Relaxed structures from a DFT study of the aqueous cleavage of the In-O bond of [In(OH)3-OSi(OH)3]⁻ (a cluster model of a silicate of In) by OH⁻; 3 further explicit waters, hydrolysis

They can include metastable forms and fragments. Learned potentials proposed many of the starting structures.

The reactants' complex (13 H, 1 In, 11 O and 1 Si atoms, charge -2, singlet), relaxed in B3LYP-D4 in a continuum of water:
26
pbc="F F F"
O -0.162 -2.837 1.999
Si 0.399 -1.345 1.543
O 2.03 -1.314 1.741
O -0.361 -0.365 2.624
O 0.02 -0.968 0.019
In 1.113 0.405 -1.234
O -0.592 1.39 -2.102
O 1.704 -0.432 -3.081
O 1.355 2.173 -0.068
O 3.023 -0.262 -0.405
O -0.732 2.103 1.605
O -2.598 1.571 -0.392
O -2.596 -1.251 -0.46
H 0.279 -3.602 1.603
H 2.515 -0.936 0.926
H -0.513 0.567 2.301
H -0.882 0.904 -2.888
H 1.016 -0.252 -3.738
H 2.186 2.101 0.424
H 3.399 -0.939 -0.987
H 0.077 2.17 1.015
H -1.467 1.947 0.964
H -2.806 0.618 -0.289
H -1.859 1.546 -1.077
H -1.613 -1.178 -0.293
H -2.932 -1.816 0.252

The products' complex (13 H, 1 In, 11 O and 1 Si atoms, charge -2, singlet), relaxed in B3LYP-D4 in a continuum of water:
26
pbc="F F F"
O 2.545 0.924 -0.35
Si 1.411 2.126 -0.53
O 0.851 2.559 0.966
O 2.284 3.48 -0.957
O 0.267 1.727 -1.563
In -0.167 -1.255 1.677
O 1.366 -1.418 0.259
O -0.855 0.692 1.803
O -1.8 -2.402 1.059
O 0.669 -1.881 3.465
O -2.188 1.274 -0.635
O -2.327 -1.447 -1.427
O 0.269 -0.861 -2.2
H 2.169 0.032 -0.116
H 0.237 1.875 1.363
H 2.58 3.515 -1.877
H 1.954 -2.158 0.472
H -1.451 0.86 1.039
H -1.557 -3.341 1.047
H -0.015 -1.902 4.151
H -2.357 0.352 -0.929
H -1.272 1.479 -0.995
H -2.168 -1.848 -0.53
H -1.417 -1.297 -1.781
H 0.273 0.129 -2.027
H 0.699 -1.215 -1.386
